Relaxed structures from a DFT study of one K atom on free-standing monolayer 1H-WS2 with a vacancy of one W and three of its S neighbours (cut from the upper face)

They can include metastable forms and reference structures, such as a clean host or a free molecule. Learned potentials proposed many of the starting structures, and made any amorphous part.

A slab (KS51W26, net moment 1 μB), relaxed in r2SCAN+rVV10:
78
Lattice="14.2655 8.2362 0 -14.2655 8.2362 0 0 0 17" pbc="T T F"
S -1.622 4.619 6.155
S 1.613 4.615 6.166
S 9.473 7.296 6.189
S -0.008 7.357 6.225
S -11.132 9.935 6.237
S 11.11 10.029 6.166
S -3.157 12.765 6.227
S 0.042 1.73 6.261
S -4.777 4.533 6.278
S 4.74 4.537 6.25
S -9.556 7.262 6.28
S -6.363 7.28 6.289
S -3.199 7.311 6.259
S 3.175 7.328 6.258
S 6.322 7.306 6.264
S -7.956 10.027 6.266
S -4.779 10.034 6.269
S -1.595 10.066 6.267
S 1.581 10.076 6.271
S 4.757 10.068 6.291
S 7.927 10.057 6.285
S -6.364 12.775 6.252
S 0.045 12.84 6.255
S 3.151 12.842 6.297
S 6.319 12.792 6.317
S -1.286 15.642 6.69
W -1.508 2.779 7.611
W 1.507 2.801 7.651
W -0.007 5.49 7.741
W 11.084 8.146 7.675
W -3.172 5.465 7.808
W 3.158 5.479 7.803
W 6.32 5.465 7.814
W -7.954 8.205 7.839
W -4.773 8.21 7.839
W -1.6 8.225 7.811
W 1.578 8.232 7.816
W 4.75 8.224 7.839
W 7.927 8.206 7.822
W -9.559 10.944 7.807
W 9.565 10.925 7.811
W -6.366 10.951 7.825
W -3.194 10.959 7.832
W -0.013 10.983 7.832
W 3.16 10.978 7.845
W -4.753 13.708 7.789
W -1.618 13.669 7.774
W -6.342 5.456 7.862
W -11.115 8.155 7.863
W 6.346 10.957 7.865
W 1.558 13.723 7.869
W 4.724 13.717 7.876
S 1.186 15.781 8.864
S -2.911 1.694 9.267
S 2.987 1.832 9.318
S -1.528 4.499 9.3
S 1.514 4.537 9.316
S -0.013 7.288 9.349
S 9.574 7.296 9.338
S -4.717 4.512 9.389
S 4.726 4.539 9.37
S -9.557 7.336 9.429
S -6.355 7.298 9.41
S -3.168 7.287 9.383
S 3.151 7.296 9.383
S 6.343 7.291 9.389
S -4.779 10.047 9.397
S -1.598 10.048 9.387
S 4.746 10.047 9.415
S 7.978 10.025 9.394
S -7.974 10.052 9.383
S 1.563 10.052 9.391
S -6.344 12.799 9.364
S -3.192 12.824 9.376
S 3.096 12.811 9.425
S 6.334 12.787 9.43
S -0.07 12.856 9.403
K 0.033 1.818 10.845

A slab (KS51W26, net moment 1 μB), relaxed in r2SCAN+rVV10:
78
Lattice="14.2655 8.2362 0 -14.2655 8.2362 0 0 0 17" pbc="T T F"
S -1.607 4.6 5.82
S 1.621 4.598 5.838
S 9.483 7.32 5.828
S 11.1 10.06 5.801
S -4.768 4.558 5.918
S 4.748 4.556 5.902
S -9.547 7.287 5.922
S -6.352 7.303 5.928
S -3.182 7.323 5.903
S 0.002 7.345 5.883
S 3.178 7.335 5.907
S 6.329 7.322 5.904
S -11.112 9.97 5.895
S -4.766 10.049 5.91
S -7.942 10.052 5.911
S -1.581 10.075 5.909
S 1.584 10.082 5.913
S 4.759 10.08 5.928
S 7.928 10.075 5.92
S -6.354 12.795 5.892
S -3.155 12.775 5.859
S 6.33 12.811 5.95
S 0.057 12.853 5.892
S 3.166 12.858 5.929
S 0.065 1.648 6.093
S -1.319 15.631 6.26
W -1.549 2.762 7.294
W 11.092 8.2 7.311
W 1.556 2.803 7.355
W 0.003 5.482 7.411
W -4.742 13.727 7.426
W -1.618 13.693 7.395
W 4.729 2.729 7.464
W -6.335 5.477 7.498
W -3.161 5.48 7.455
W 3.166 5.494 7.461
W 6.333 5.485 7.459
W -11.115 8.192 7.492
W -7.938 8.229 7.48
W -4.759 8.226 7.481
W -1.588 8.236 7.458
W 1.584 8.241 7.465
W 4.757 8.238 7.481
W 7.933 8.224 7.459
W 9.559 10.947 7.454
W -6.349 10.971 7.468
W -3.181 10.975 7.47
W -0.003 10.999 7.473
W 3.164 10.99 7.482
W 6.349 10.975 7.499
W 4.738 13.734 7.507
W 1.572 13.752 7.488
S -13.067 7.553 8.555
S -2.955 1.715 8.935
S 3.039 1.841 8.999
S -4.715 4.535 9.03
S -1.539 4.5 8.956
S 1.539 4.553 8.99
S 4.744 4.563 9.023
S 7.939 4.585 9.006
S -6.342 7.316 9.05
S -3.158 7.301 9.029
S -0.006 7.295 9.002
S 3.162 7.315 9.033
S 6.354 7.311 9.03
S 9.589 7.321 8.968
S 7.975 10.044 9.032
S -7.948 10.072 9.031
S -4.763 10.065 9.038
S -1.587 10.065 9.028
S 1.568 10.068 9.033
S -3.177 12.845 9.008
S 3.108 12.826 9.05
S -0.06 12.887 9.033
S -9.544 7.354 9.056
S 4.752 10.064 9.052
S 6.343 12.804 9.065
K -11.799 6.837 11.199

A slab (KS51W26, net moment 1 μB), relaxed in r2SCAN+rVV10:
78
Lattice="14.2655 8.2362 0 -14.2655 8.2362 0 0 0 17" pbc="T T F"
S -3.14 1.842 6.163
S -1.591 4.626 6.187
S 1.622 4.593 6.227
S 7.88 4.57 6.223
S 9.444 7.336 6.154
S -1.568 10.104 6.249
S -3.201 12.772 6.165
S 0.086 12.915 6.238
S -7.928 4.609 6.315
S -4.755 4.585 6.283
S 4.74 4.59 6.266
S -9.556 7.328 6.296
S -6.351 7.324 6.289
S -3.176 7.35 6.263
S 0.01 7.365 6.251
S 3.176 7.363 6.268
S 6.325 7.356 6.258
S -11.107 10.02 6.254
S -7.945 10.071 6.269
S -4.769 10.064 6.257
S 1.593 10.118 6.266
S 4.77 10.112 6.288
S 7.941 10.112 6.276
S 3.189 12.885 6.279
S -1.491 15.573 6.253
S 0.066 1.528 6.7
W 11.095 8.159 7.608
W -1.684 13.773 7.65
W -1.523 2.806 7.674
W 9.498 5.502 7.74
W -4.689 2.732 7.809
W 1.61 2.808 7.775
W 4.738 2.761 7.831
W -3.153 5.51 7.82
W 0.008 5.504 7.788
W 3.168 5.528 7.831
W 6.333 5.514 7.809
W -7.937 8.252 7.843
W -4.757 8.252 7.837
W -1.582 8.272 7.814
W 1.589 8.279 7.825
W 4.759 8.27 7.838
W 7.938 8.256 7.806
W -6.35 10.996 7.814
W -3.175 11.003 7.802
W -0.002 11.048 7.807
W 3.174 11.027 7.838
W -9.527 5.528 7.874
W -6.326 5.503 7.863
W -11.114 8.267 7.868
W 6.36 11.006 7.86
W 1.638 13.788 7.863
S -13.084 7.559 8.86
S -1.542 4.538 9.337
S 7.938 4.609 9.348
S 9.597 7.316 9.297
S 11.333 9.915 9.265
S -3.182 12.898 9.315
S -0.103 12.975 9.317
S 3.089 1.874 9.403
S -7.916 4.599 9.428
S -4.703 4.556 9.392
S 1.555 4.594 9.375
S 4.755 4.601 9.386
S -6.338 7.344 9.413
S -3.153 7.339 9.387
S 0 7.336 9.363
S 6.362 7.342 9.382
S -9.555 7.391 9.423
S 3.165 7.357 9.396
S -7.934 10.098 9.39
S -4.753 10.101 9.382
S -1.578 10.115 9.37
S 1.563 10.121 9.382
S 4.759 10.096 9.409
S 7.99 10.07 9.387
S 3.126 12.849 9.428
K -1.569 15.537 10.847

A slab (KS51W26, net moment 1 μB), relaxed in r2SCAN+rVV10:
78
Lattice="14.2655 8.2362 0 -14.2655 8.2362 0 0 0 17" pbc="T T F"
K -12.869 7.442 6.138
S -3.174 1.832 7.576
S -1.607 4.602 7.598
S 1.617 4.593 7.621
S 9.48 7.326 7.602
S -3.162 12.78 7.63
S -7.935 4.58 7.736
S -4.769 4.565 7.696
S 4.741 4.553 7.679
S -9.558 7.282 7.722
S -6.354 7.305 7.707
S -3.182 7.329 7.676
S 0.001 7.349 7.658
S 3.176 7.337 7.681
S 6.328 7.325 7.677
S -11.134 9.945 7.695
S -7.947 10.049 7.687
S -4.766 10.054 7.683
S -1.575 10.09 7.68
S 1.588 10.094 7.687
S 4.761 10.086 7.706
S 7.926 10.081 7.697
S -6.36 12.797 7.663
S 0.081 12.9 7.693
S 3.177 12.873 7.723
S 0.062 1.637 7.904
S -1.356 15.617 7.967
W -1.565 2.767 9.082
W 11.086 8.211 9.088
W -4.709 2.718 9.23
W 1.558 2.81 9.154
W -3.16 5.487 9.23
W 0.001 5.485 9.189
W 3.162 5.496 9.237
W 6.329 5.487 9.23
W 9.519 5.494 9.196
W -1.588 8.247 9.229
W 1.584 8.25 9.237
W 7.933 8.228 9.233
W -9.54 10.96 9.242
W -6.353 10.975 9.239
W -3.18 10.985 9.241
W 0.002 11.015 9.245
W -1.641 13.71 9.169
W -9.521 5.496 9.307
W -6.333 5.482 9.279
W -11.118 8.167 9.326
W -7.939 8.231 9.263
W -4.759 8.232 9.254
W 4.756 8.241 9.254
W 3.167 10.996 9.262
W 6.351 10.978 9.28
W 1.62 13.777 9.322
S -13.025 7.524 10.437
S -2.965 1.718 10.716
S -1.544 4.509 10.737
S 9.587 7.321 10.742
S 3.042 1.852 10.793
S -4.712 4.541 10.809
S 1.536 4.567 10.777
S 4.743 4.563 10.796
S 7.934 4.588 10.777
S -6.338 7.323 10.83
S -3.156 7.312 10.802
S -0.007 7.306 10.775
S 3.16 7.321 10.806
S 6.353 7.312 10.803
S 7.976 10.046 10.81
S -7.949 10.076 10.808
S -4.762 10.073 10.808
S -1.582 10.079 10.798
S 1.566 10.079 10.808
S 4.753 10.063 10.83
S -3.186 12.854 10.784
S -0.076 12.901 10.805
S -7.911 4.566 10.855
S -9.53 7.352 10.862
S 3.128 12.814 10.859

A slab (KS51W26, net moment 1 μB), relaxed in r2SCAN+rVV10:
78
Lattice="14.2655 8.2362 0 -14.2655 8.2362 0 0 0 17" pbc="T T F"
K 12.768 8.728 5.768
S -3.157 1.83 7.989
S -1.603 4.629 7.972
S 1.633 4.615 7.989
S 9.486 7.315 8.002
S 0.008 7.363 8.039
S -11.109 9.98 8.045
S -3.142 12.786 8.048
S 0.07 1.766 8.09
S -7.938 4.582 8.12
S -4.767 4.561 8.083
S 4.758 4.56 8.062
S -9.54 7.296 8.088
S -6.346 7.304 8.094
S -3.181 7.328 8.069
S 3.187 7.342 8.068
S 6.334 7.326 8.073
S -7.931 10.05 8.074
S -4.76 10.054 8.08
S -1.579 10.081 8.079
S 1.594 10.089 8.079
S 4.764 10.087 8.094
S 7.928 10.078 8.089
S -6.345 12.798 8.066
S 0.055 12.856 8.065
S 3.161 12.862 8.103
S -1.28 15.654 8.545
W -1.51 2.8 9.447
W 1.556 2.813 9.5
W 11.078 8.182 9.505
W -4.708 2.719 9.62
W -3.155 5.481 9.616
W 0.011 5.496 9.559
W 3.171 5.497 9.616
W 6.337 5.488 9.625
W -7.934 8.228 9.645
W -4.757 8.228 9.647
W -1.583 8.239 9.622
W 1.592 8.246 9.626
W 4.761 8.244 9.645
W 7.936 8.228 9.631
W -9.532 10.965 9.618
W -6.346 10.972 9.637
W -3.178 10.976 9.646
W 0.004 10.999 9.641
W 3.172 10.996 9.65
W -4.739 13.73 9.607
W -1.598 13.668 9.606
W -9.532 5.509 9.677
W -6.332 5.481 9.664
W -11.1 8.202 9.665
W 6.351 10.981 9.667
W 1.568 13.743 9.676
S -13.081 7.584 10.602
S -2.933 1.738 11.083
S 3.032 1.857 11.144
S -1.518 4.513 11.118
S 1.538 4.555 11.14
S -4.71 4.538 11.196
S -7.924 4.577 11.232
S 4.745 4.56 11.182
S 7.935 4.583 11.178
S -6.34 7.318 11.218
S -3.153 7.301 11.192
S 0.003 7.3 11.162
S 3.166 7.315 11.194
S 6.353 7.315 11.198
S 9.577 7.321 11.158
S -9.547 7.365 11.232
S -7.951 10.071 11.195
S -4.762 10.062 11.208
S -1.579 10.062 11.198
S 1.58 10.069 11.199
S 4.756 10.069 11.22
S 7.978 10.052 11.201
S -3.182 12.836 11.198
S 3.111 12.834 11.228
S -0.043 12.865 11.222

A slab (KS51W26, net moment 1 μB), relaxed in r2SCAN+rVV10:
78
Lattice="14.2655 8.2362 0 -14.2655 8.2362 0 0 0 17" pbc="T T F"
K -1.316 2.676 5.684
S -1.596 4.635 8.075
S 1.633 4.603 8.085
S 9.483 7.312 8.086
S 0.013 7.361 8.132
S -11.104 9.987 8.134
S 11.118 10.047 8.072
S -3.144 12.781 8.125
S 0.054 12.852 8.142
S 0.075 1.729 8.208
S -7.936 4.581 8.204
S -4.763 4.557 8.169
S 4.761 4.559 8.151
S -9.538 7.299 8.174
S -6.344 7.304 8.18
S -3.179 7.329 8.159
S 3.189 7.34 8.157
S 6.337 7.324 8.159
S -7.929 10.049 8.162
S -4.759 10.053 8.166
S -1.577 10.078 8.164
S 1.597 10.088 8.165
S 4.768 10.084 8.18
S 7.933 10.074 8.174
S -6.345 12.796 8.15
S 3.164 12.859 8.184
S -1.297 15.653 8.581
W -1.508 2.788 9.544
W 1.565 2.802 9.604
W 11.084 8.169 9.579
W -4.7 2.713 9.704
W -6.33 5.479 9.748
W -3.157 5.482 9.707
W 0.018 5.496 9.656
W 3.174 5.495 9.706
W 6.34 5.486 9.713
W -11.099 8.211 9.749
W -7.931 8.227 9.732
W -4.755 8.228 9.735
W -1.58 8.239 9.711
W 1.596 8.247 9.715
W 4.764 8.243 9.732
W 7.938 8.225 9.716
W -9.528 10.965 9.708
W -6.344 10.971 9.723
W -3.175 10.975 9.729
W 0.006 11 9.725
W 3.176 10.996 9.734
W -4.738 13.727 9.688
W -1.6 13.68 9.67
W -9.531 5.508 9.759
W 6.355 10.98 9.751
W 1.568 13.742 9.752
S -13.089 7.585 10.658
S -2.93 1.724 11.168
S 3.044 1.854 11.242
S -1.519 4.512 11.208
S 1.544 4.554 11.235
S 9.583 7.316 11.24
S -4.71 4.533 11.282
S -7.923 4.577 11.315
S 4.75 4.561 11.271
S 7.94 4.583 11.264
S -6.338 7.315 11.304
S -3.152 7.302 11.282
S 0.007 7.303 11.254
S 3.17 7.314 11.283
S 6.357 7.314 11.285
S -9.548 7.363 11.316
S 7.984 10.05 11.285
S -7.945 10.069 11.283
S -4.758 10.064 11.295
S -1.577 10.065 11.284
S 1.583 10.073 11.285
S 4.76 10.07 11.306
S -3.173 12.84 11.273
S 3.109 12.836 11.309
S -0.047 12.875 11.295

A slab (KS51W26, net moment 1 μB), relaxed in r2SCAN+rVV10:
78
Lattice="14.2655 8.2362 0 -14.2655 8.2362 0 0 0 17" pbc="T T F"
K -1.168 1.063 5.769
S -1.595 4.6 8.001
S 1.618 4.566 8.047
S 9.452 7.312 7.97
S 11.098 10.057 7.986
S -6.376 12.785 8.037
S -3.184 12.752 7.987
S 0.065 12.869 8.043
S -7.941 4.585 8.118
S -4.767 4.569 8.087
S 4.741 4.564 8.077
S -9.563 7.305 8.102
S -6.357 7.304 8.093
S -3.181 7.325 8.071
S 0.006 7.333 8.064
S 3.175 7.332 8.078
S 6.325 7.328 8.067
S -11.11 9.998 8.064
S -7.945 10.049 8.077
S -4.769 10.043 8.066
S -1.573 10.073 8.06
S 1.593 10.081 8.073
S 4.763 10.081 8.092
S 7.928 10.086 8.081
S 3.174 12.852 8.086
S -1.498 15.531 8.088
S 0.065 1.52 8.544
W 11.081 8.146 9.445
W -1.551 2.788 9.505
W -1.663 13.72 9.497
W -4.712 2.72 9.618
W 4.739 2.735 9.64
W 1.627 2.788 9.605
W -3.161 5.487 9.629
W 0.002 5.476 9.605
W 3.167 5.501 9.645
W 6.335 5.489 9.619
W -7.941 8.228 9.649
W -4.763 8.229 9.643
W -1.588 8.242 9.623
W 1.587 8.248 9.635
W 4.758 8.243 9.646
W 7.937 8.229 9.614
W -6.349 10.972 9.624
W -3.178 10.979 9.614
W 0 11.011 9.615
W 3.169 10.994 9.644
W -4.758 13.717 9.556
W -6.338 5.483 9.665
W -11.121 8.244 9.676
W 6.349 10.981 9.663
W 4.726 13.738 9.676
W 1.61 13.75 9.664
S 1.154 15.773 10.602
S 9.594 7.296 11.116
S 11.289 9.909 11.082
S -3.179 12.865 11.138
S -0.097 12.92 11.142
S 3.099 1.842 11.221
S -4.719 4.538 11.2
S -1.555 4.519 11.157
S 1.555 4.575 11.196
S 4.759 4.574 11.196
S 7.942 4.585 11.159
S -6.345 7.32 11.219
S -3.162 7.315 11.196
S -0.005 7.31 11.176
S 3.167 7.331 11.207
S 6.362 7.317 11.19
S -9.562 7.362 11.227
S 7.977 10.048 11.194
S -7.933 10.072 11.197
S -4.755 10.075 11.192
S -1.58 10.085 11.18
S 1.564 10.088 11.193
S 4.755 10.069 11.216
S 3.111 12.823 11.231
S 6.336 12.811 11.231

A slab (KS51W26, net moment 1 μB), relaxed in r2SCAN+rVV10:
78
Lattice="14.2655 8.2362 0 -14.2655 8.2362 0 0 0 17" pbc="T T F"
S 3.151 1.819 6.678
S -0.001 1.871 6.651
S -1.616 4.688 6.664
S 1.614 4.688 6.665
S -9.422 7.292 6.698
S 9.419 7.291 6.697
S 11.112 10.054 6.678
S -3.221 12.755 6.713
S -0.001 12.82 6.695
S 3.218 12.755 6.713
S -4.745 4.548 6.792
S 4.743 4.548 6.793
S -6.313 7.303 6.81
S 6.311 7.303 6.81
S -3.177 7.353 6.804
S -0.001 7.403 6.771
S 3.174 7.353 6.804
S -7.947 10.054 6.8
S -4.78 10.051 6.812
S -1.581 10.093 6.805
S 1.578 10.093 6.805
S 4.778 10.051 6.812
S 7.945 10.054 6.799
S -6.392 12.777 6.793
S 6.389 12.777 6.792
S -12.821 7.419 7
S 12.819 7.418 6.999
W -1.496 2.845 8.103
W 1.494 2.845 8.104
W -11.038 8.13 8.171
W 11.035 8.128 8.17
W -1.666 13.719 8.188
W 1.664 13.719 8.188
W -3.154 5.492 8.335
W -0.001 5.522 8.267
W 3.152 5.493 8.335
W 9.493 5.48 8.309
W -9.579 10.936 8.324
W 9.577 10.936 8.323
W -0.001 11.05 8.343
W 4.77 13.716 8.309
W -6.312 5.468 8.367
W 6.31 5.468 8.367
W -7.924 8.213 8.355
W -4.755 8.233 8.383
W 4.753 8.233 8.383
W 7.922 8.213 8.354
W -1.585 8.266 8.362
W 1.583 8.266 8.362
W -6.371 10.962 8.37
W -3.188 10.988 8.359
W 3.186 10.988 8.359
W 6.369 10.962 8.37
S -2.87 1.693 9.754
S 2.869 1.694 9.755
S -1.516 4.519 9.822
S 1.514 4.52 9.823
S -0.002 13.093 9.82
S -4.7 4.521 9.905
S 4.698 4.522 9.906
S -9.567 7.296 9.869
S -6.344 7.301 9.935
S -3.152 7.309 9.927
S -0.001 7.312 9.895
S 3.15 7.309 9.927
S 6.342 7.301 9.935
S 9.565 7.296 9.869
S -7.995 10.043 9.914
S 7.993 10.043 9.914
S -4.767 10.073 9.939
S -1.574 10.118 9.919
S 1.572 10.118 9.919
S 4.765 10.073 9.939
S -6.345 12.807 9.91
S 6.343 12.807 9.91
S -3.161 12.872 9.868
S 3.159 12.872 9.868
K 0 0.046 10.349
